Relaxed surfaces of Ca2Fe2O7 (Fd-3m)

Miller indices refer to the conventional cell with roughly a = 10.2 Å. A slab's termination, or an adsorbate's site, needn't be the most stable one. Unless it was free, the lattice is the bulk crystal's, which may come from another functional.

A (100) slab (12 Ca, 12 Fe and 42 O atoms, net moment 47.3 μB), relaxed in r2SCAN with the first 28 atoms held:
66
Lattice="6.9612 0 0 0 6.9612 0 0 0 29.21" pbc="T T F"
O 1.74 3.481 11.855
O 1.74 0 12.432
O 3.889 2.148 12.432
O 6.553 2.148 12.432
O 3.889 4.813 12.432
O 6.553 4.813 12.432
O 5.221 0 13.009
Ca 1.74 1.74 13.663
Fe 5.221 1.74 13.663
Ca 1.74 5.221 13.663
Fe 5.221 5.221 13.663
O 5.221 3.481 14.316
O 3.889 1.332 14.893
O 6.553 1.332 14.893
O 1.74 3.481 14.893
O 3.889 5.629 14.893
O 6.553 5.629 14.893
O 1.74 0 15.47
Fe 0 0 16.124
Fe 3.481 0 16.124
Ca 0 3.481 16.124
Ca 3.481 3.481 16.124
O 5.221 0 16.778
O 0.408 1.332 17.355
O 3.073 1.332 17.355
O 5.221 3.481 17.355
O 0.408 5.629 17.355
O 3.073 5.629 17.355
O 3.697 0.605 6.478
O 6.745 0.605 6.478
O 3.697 6.357 6.478
O 6.745 6.357 6.478
O 5.221 3.481 7.143
O 1.74 3.481 7.979
O 1.74 0 8.799
Ca 5.221 1.898 8.813
Ca 5.221 5.063 8.813
Fe 1.74 1.874 8.889
Fe 1.74 5.087 8.889
O 5.221 0 9.712
O 0.294 2.124 9.963
O 3.187 2.124 9.963
O 0.294 4.837 9.963
O 3.187 4.837 9.963
O 5.221 3.481 10.556
Ca 3.529 0 11.184
Ca 6.912 0 11.184
Fe 3.516 3.481 11.265
Fe 6.926 3.481 11.265
O 1.74 3.481 17.992
Fe 1.74 1.714 18.52
Ca 5.221 1.693 18.532
Fe 1.74 5.247 18.52
Ca 5.221 5.269 18.532
O 1.74 0 19.248
O 0.369 2.027 19.844
O 3.111 2.027 19.844
O 0.369 4.934 19.844
O 3.111 4.934 19.844
O 5.221 0 20.06
Ca 0.137 0 20.815
Ca 3.344 0 20.815
Fe 0.128 3.481 20.959
Fe 3.352 3.481 20.959
O 5.221 3.481 21.304
O 1.74 3.481 21.951

A (111) slab (16 Ca, 16 Fe and 56 O atoms, net moment 53.7 μB), relaxed in r2SCAN with the first 38 atoms held:
88
Lattice="6.9612 0 0 0 12.0572 0 0 0 26.3876" pbc="T T F"
Ca 1.74 1.005 11.395
Fe 5.221 1.005 11.395
Fe 0 4.019 11.395
Fe 3.481 4.019 11.395
Fe 1.74 7.033 11.395
Ca 5.221 7.033 11.395
Fe 0 10.048 11.395
Fe 3.481 10.048 11.395
O 1.74 3.485 11.773
O 0.408 5.793 11.773
O 3.073 5.793 11.773
O 5.221 9.514 11.773
O 3.889 11.822 11.773
O 6.553 11.822 11.773
O 5.221 1.476 13.194
O 3.889 3.784 13.194
O 6.553 3.784 13.194
O 1.74 7.504 13.194
O 0.408 9.812 13.194
O 3.073 9.812 13.194
O 1.74 1.005 13.527
O 5.221 7.033 13.527
Ca 0 0 14.237
Ca 3.481 0 14.237
Ca 1.74 3.014 14.237
Fe 5.221 3.014 14.237
Ca 0 6.029 14.237
Ca 3.481 6.029 14.237
Fe 1.74 9.043 14.237
Ca 5.221 9.043 14.237
O 1.74 5.024 14.948
O 5.221 11.052 14.948
O 3.889 2.245 15.281
O 6.553 2.245 15.281
O 5.221 4.553 15.281
O 0.408 8.274 15.281
O 3.073 8.274 15.281
O 1.74 10.581 15.281
O 5.179 3.026 7.486
O 1.805 9.01 7.546
O 1.83 3.58 7.588
O 0.513 5.745 7.634
O 6.342 11.683 7.586
Ca 0.004 1.949 8.313
Ca 0.177 7.876 8.55
Ca 1.593 10.935 8.547
Ca 3.446 2.225 8.641
Fe 1.566 4.877 8.637
Ca 5.346 4.974 8.602
Ca 3.385 8.141 8.742
Fe 5.398 11.185 8.894
O 5.179 7.067 9.026
O 1.775 0.953 9.069
O 5.152 0.783 9.517
O 6.634 10.058 9.54
O 3.898 10.339 9.477
O 0.309 4.076 9.554
O 3.143 4.319 9.592
O 1.802 6.562 9.609
O 6.562 2.232 11.032
O 3.865 2.251 11.034
O 5.242 4.569 11
O 0.407 8.25 11.017
O 3.096 8.29 11.028
O 1.744 10.584 10.982
O 1.75 2.594 16.768
O 3.118 0.195 16.869
O 3.91 6.261 17.04
O 6.585 6.272 17.023
O 5.24 8.588 17.033
O 0.455 0.247 17.075
Fe 0.003 2.063 17.059
Fe 5.27 4.99 17.086
Fe 0.079 8.097 17.1
Fe 3.447 8.08 17.1
Fe 1.78 11.009 17.091
Fe 3.547 2.069 17.151
Ca 1.753 5.024 17.156
Ca 5.244 11.064 17.172
O 5.285 1.491 17.475
O 3.902 3.783 17.555
O 6.584 3.801 17.598
O 1.76 7.514 17.595
O 0.433 9.82 17.597
O 3.099 9.816 17.605
O 3.078 1.603 18.76
O 5.267 6.601 20.062
O 4.394 7.433 20.077

A (331) slab (20 Ca, 20 Fe and 70 O atoms, net moment 62.1 μB), relaxed in r2SCAN with the first 43 atoms held:
110
Lattice="6.9612 0 0 3.4806 15.1716 0 0 0 26.842" pbc="T T F"
Fe 3.481 4.791 11.312
Fe 6.961 4.791 11.312
Fe 5.221 12.377 11.312
Ca 8.702 12.377 11.312
O 1.74 4.155 11.462
O 5.221 1.759 12.027
O 3.889 11.273 11.992
O 6.553 11.273 11.992
O 1.74 1.198 12.159
O 3.073 6.294 12.327
O 7.369 6.294 12.327
Ca 0 0 12.442
Ca 3.481 0 12.442
Fe 1.74 7.586 12.442
Ca 5.221 7.586 12.442
O 3.073 8.877 12.557
O 7.369 8.877 12.557
O 8.702 13.974 12.724
O 3.889 3.899 12.892
O 6.553 3.899 12.892
O 5.221 13.412 12.856
O 8.702 11.017 13.421
Ca 1.74 2.795 13.571
Fe 5.221 2.795 13.571
Fe 3.481 10.381 13.571
Fe 6.961 10.381 13.571
O 5.221 9.744 13.721
O 3.889 1.691 14.25
O 6.553 1.691 14.25
O 1.74 7.349 14.286
O 5.221 6.787 14.418
O 3.889 11.884 14.585
O 6.553 11.884 14.585
Ca 3.481 5.59 14.7
Ca 6.961 5.59 14.7
Fe 5.221 13.175 14.7
Ca 8.702 13.175 14.7
O 3.889 14.467 14.815
O 6.553 14.467 14.815
O 1.74 4.392 14.983
O 5.221 3.83 15.115
O 3.073 9.488 15.15
O 7.369 9.488 15.15
O 5.221 5.176 7.376
O 1.74 5.629 7.709
O 1.74 2.683 7.894
Ca 3.491 4.07 7.947
Ca 6.951 4.07 7.947
O 5.221 2.381 8.407
O 2.956 7.86 8.48
O 7.486 7.86 8.48
O 5.221 14.811 8.795
Fe 1.74 6.729 9.029
Ca 5.221 6.733 8.957
O 8.702 13.939 8.988
Fe 3.475 14.476 9.274
Fe 6.967 14.476 9.274
O 8.702 10.88 9.56
O 3.162 5.681 9.772
O 7.279 5.681 9.772
O 5.221 11.426 9.892
O 3.847 0.858 10.008
O 6.595 0.858 10.008
Ca 1.74 2.022 10.142
Fe 5.221 2.175 10.094
Ca 3.475 9.595 10.192
Ca 6.967 9.595 10.192
O 3.837 3.331 10.259
O 6.605 3.331 10.259
O 5.221 8.402 10.34
O 8.702 7.875 10.699
O 3.822 13.452 10.678
O 6.62 13.452 10.678
O 5.221 5.417 11.172
O 1.74 1.463 15.65
Fe 8.702 8.394 15.729
Fe 3.469 0.782 15.843
Fe 6.972 0.782 15.843
Ca 5.221 8.442 15.86
O 5.221 0.151 15.982
O 3.095 7.262 16.449
O 7.346 7.262 16.449
O 5.221 12.812 16.55
Fe 5.221 3.519 16.803
O 8.702 12.481 16.841
O 3.922 2.305 16.856
O 6.52 2.305 16.856
Ca 1.74 3.51 16.99
O 3.905 4.697 17.305
O 6.536 4.697 17.305
O 8.702 9.439 17.346
Ca 3.467 11.21 17.321
Ca 6.975 11.21 17.321
O 3.907 15.169 17.368
O 6.535 15.169 17.368
O 5.221 9.898 17.501
Fe 5.221 13.892 17.927
Fe 3.416 6.365 17.975
Fe 7.026 6.365 17.975
O 5.221 6.834 18.104
Ca 8.702 14.218 18.061
O 1.74 5.612 18.171
O 3.93 13.19 18.767
O 6.512 13.19 18.767
O 3.064 7.611 19.142
O 7.377 7.611 19.142
Fe 8.702 9.033 19.062
Ca 5.221 8.838 19.34
O 3.027 10.028 19.512
O 7.415 10.028 19.512

A (110) slab (12 Ca, 12 Fe and 42 O atoms, net moment 37.6 μB), relaxed in r2SCAN with the first 22 atoms held:
66
Lattice="6.9612 0 0 0 9.8446 0 0 0 24.1295" pbc="T T F"
O 3.889 1.231 10.991
O 6.553 1.231 10.991
O 0.408 8.614 10.991
O 3.073 8.614 10.991
Ca 1.74 2.461 11.399
Fe 5.221 2.461 11.399
Fe 1.74 7.383 11.399
Ca 5.221 7.383 11.399
O 3.889 3.692 11.807
O 6.553 3.692 11.807
O 0.408 6.153 11.807
O 3.073 6.153 11.807
Ca 0 0 13.139
Ca 3.481 0 13.139
O 1.74 1.231 13.139
O 5.221 1.808 13.139
O 1.74 4.269 13.139
Fe 0 4.922 13.139
Fe 3.481 4.922 13.139
O 5.221 5.576 13.139
O 1.74 8.037 13.139
O 5.221 8.614 13.139
O 3.94 3.399 7.444
O 6.502 3.399 7.444
O 0.459 6.446 7.444
O 3.021 6.446 7.444
Ca 1.74 2.177 7.866
Ca 5.221 7.667 7.866
Fe 5.221 2.491 8.11
Fe 1.74 7.354 8.11
O 3.91 1.165 8.331
O 6.532 1.165 8.331
O 0.429 8.68 8.331
O 3.051 8.68 8.331
O 1.74 3.596 9.45
Ca 0 4.922 9.374
Ca 3.481 4.922 9.374
O 5.221 6.248 9.45
Fe 0 0 9.62
Fe 3.481 0 9.62
O 1.74 0.676 9.682
O 5.221 3.233 9.689
O 1.74 6.612 9.689
O 5.221 9.168 9.682
O 3.843 3.732 14.49
O 6.599 3.732 14.49
O 0.362 6.112 14.49
O 3.118 6.112 14.49
Ca 1.74 2.47 14.944
Fe 5.221 2.631 14.911
Fe 1.74 7.214 14.911
Ca 5.221 7.375 14.944
O 3.847 1.359 15.304
O 6.595 1.359 15.304
O 0.366 8.486 15.304
O 3.114 8.486 15.304
Fe 0 0 16.357
Fe 3.481 0 16.357
O 5.221 3.236 16.511
O 1.74 6.608 16.511
Ca 0 4.922 16.585
Ca 3.481 4.922 16.585
O 1.74 0.448 16.755
O 5.221 9.397 16.755
O 1.74 3.658 16.911
O 5.221 6.187 16.911
